Relaxed structures from a DFT study of Fe on In's site at the I2 stacking fault on (0001) in InN (P63mc)

They can include metastable forms and reference structures, such as a clean host or a free molecule. Learned potentials proposed many of the starting structures, and made any amorphous part.

A guest at one site (FeIn95N96, net moment 5 μB), relaxed in r2SCAN:
192
Lattice="10.6427 -6.1446 0 0 12.2892 0 -1.7738 -1.0241 22.9259" pbc="T T T"
N 0 0.001 1.987
N 5.323 -3.072 2.15
N 8.872 -3.075 2.147
N 3.543 0 2.147
N 7.095 0.001 2.147
N 1.77 3.07 2.147
N 5.32 3.072 2.15
N 8.87 3.078 2.147
N 0 6.147 2.15
N 3.548 6.146 2.147
N 7.1 6.144 2.147
N 1.772 9.223 2.147
In 8.89 -5.132 2.806
In 3.549 -2.048 2.84
In 7.099 -2.05 2.838
In 1.752 1.013 2.806
In 5.317 1.023 2.838
In 8.869 1.03 2.838
In 0 4.099 2.84
In 3.543 4.095 2.838
In 7.093 4.096 2.84
In 1.774 7.174 2.838
In 5.325 7.167 2.838
In 0 10.267 2.806
N 8.878 -5.125 4.982
N 3.548 -2.048 5.007
N 7.097 -2.048 5.007
N 1.765 1.02 4.982
N 5.32 1.024 5.007
N 8.869 1.027 5.007
N 0 4.098 5.007
N 3.546 4.096 5.007
N 7.094 4.097 5.008
N 1.774 7.171 5.007
N 5.323 7.169 5.007
N 0 10.253 4.982
In 5.322 -3.071 5.701
In 8.87 -3.077 5.693
In 0 0.001 5.705
In 3.541 0.003 5.693
In 7.095 0.001 5.701
In 1.772 3.067 5.693
In 5.321 3.073 5.701
In 8.874 3.078 5.693
In 0 6.146 5.701
In 3.548 6.146 5.701
In 7.101 6.148 5.693
In 1.769 9.222 5.693
N 5.322 -3.071 7.87
N 8.869 -3.074 7.864
N 0 0.001 7.871
N 3.545 0.002 7.864
N 7.095 0.002 7.87
N 1.773 3.07 7.864
N 5.321 3.073 7.87
N 8.872 3.075 7.863
N 0 6.146 7.87
N 3.548 6.145 7.87
N 7.098 6.147 7.863
N 1.772 9.219 7.864
In 8.869 -5.119 8.569
In 3.547 -2.047 8.565
In 7.097 -2.047 8.567
In 1.774 1.025 8.571
In 5.319 1.024 8.567
In 8.869 1.027 8.567
In 0 4.096 8.565
In 3.546 4.096 8.567
In 7.097 4.098 8.563
In 1.774 7.171 8.567
In 5.323 7.169 8.567
In 0 10.241 8.569
N 8.869 -5.119 10.743
N 3.548 -2.048 10.741
N 7.096 -2.046 10.743
N 1.774 1.025 10.746
N 5.319 1.024 10.743
N 8.869 1.026 10.743
N 0 4.098 10.741
N 3.546 4.096 10.743
N 7.095 4.097 10.739
N 1.775 7.17 10.743
N 5.322 7.169 10.743
N 0.001 10.242 10.743
In 7.095 -4.094 11.448
In 1.775 -1.024 11.449
In 5.321 -1.024 11.449
In 8.869 -1.022 11.45
In 7.094 2.049 11.446
In 0 2.051 11.449
In 1.773 5.122 11.449
In 5.321 5.12 11.446
In 8.868 5.121 11.446
In 0.001 8.193 11.448
In 3.548 8.194 11.45
In 3.547 2.049 11.452
N 7.095 -4.094 13.623
N 1.775 -1.025 13.623
N 5.321 -1.023 13.626
N 8.869 -1.023 13.627
N 3.547 2.049 13.629
N 7.093 2.049 13.621
N -0.001 2.051 13.623
N 1.773 5.121 13.626
N 5.32 5.12 13.621
N 8.868 5.121 13.621
N 0.001 8.193 13.623
N 3.547 8.194 13.627
In 5.322 -3.072 14.329
In 8.868 -3.072 14.33
In 0 0.001 14.321
In 3.546 0 14.329
In 7.094 0.002 14.328
In 1.772 3.073 14.329
In 5.322 3.074 14.33
In 8.868 3.072 14.321
In 0 6.147 14.329
In 3.548 6.144 14.328
In 7.093 6.146 14.321
In 1.773 9.218 14.33
N 5.324 -3.073 16.499
N 8.868 -3.074 16.501
N 0 0.001 16.488
N 3.544 -0.002 16.499
N 7.094 0.004 16.499
N 1.77 3.072 16.499
N 5.323 3.075 16.501
N 8.868 3.072 16.487
N 0 6.149 16.499
N 3.55 6.143 16.499
N 7.094 6.146 16.487
N 1.771 9.219 16.501
In 7.095 -4.103 17.198
In 1.767 -1.02 17.199
In 5.321 -1.023 17.193
In 8.868 -1.023 17.19
In -0.001 2.042 17.199
In 3.547 2.049 17.19
In 7.1 2.053 17.199
In 1.773 5.121 17.193
In 5.327 5.124 17.199
In 8.868 5.121 17.177
In -0.006 8.198 17.198
In 3.547 8.194 17.19
N 8.868 5.121 19.334
N 7.097 -4.111 19.371
N 1.759 -1.018 19.371
N 5.321 -1.023 19.364
N 8.868 -1.022 19.358
N -0.003 2.034 19.371
N 3.546 2.049 19.358
N 7.107 2.059 19.371
N 1.773 5.121 19.364
N 5.336 5.127 19.371
N -0.013 8.204 19.371
N 3.548 8.193 19.358
In 5.325 -3.076 20.054
In 8.868 -3.07 20.05
In -0.026 -0.014 20.086
In 3.541 -0.001 20.054
In 7.096 0.007 20.054
In 1.769 3.069 20.054
In 5.32 3.073 20.05
In 8.868 3.103 20.086
In 3.553 6.144 20.054
In 7.12 6.131 20.086
In -0.002 6.152 20.054
In 1.774 9.217 20.05
N 5.341 -3.086 22.223
N 8.868 -3.067 22.216
N 3.525 -0.009 22.223
N 7.098 0.025 22.223
N 1.754 3.058 22.223
N 5.317 3.071 22.216
N 3.57 6.136 22.223
N -0.003 6.17 22.223
N 1.778 9.215 22.216
N -0.132 -0.075 22.272
N 8.868 3.225 22.272
N 7.226 6.069 22.272
In 3.552 -4.098 22.909
In 7.119 -4.129 22.907
Fe -1.774 -1.023 22.921
In 1.732 -1.027 22.907
In 5.321 -1.023 22.906
In 8.869 -1.018 22.909
In -0.025 2.015 22.907
In 3.543 2.046 22.909
In 7.112 2.087 22.907
In 1.773 5.121 22.906
In 5.362 5.117 22.907
In -0.017 8.232 22.907
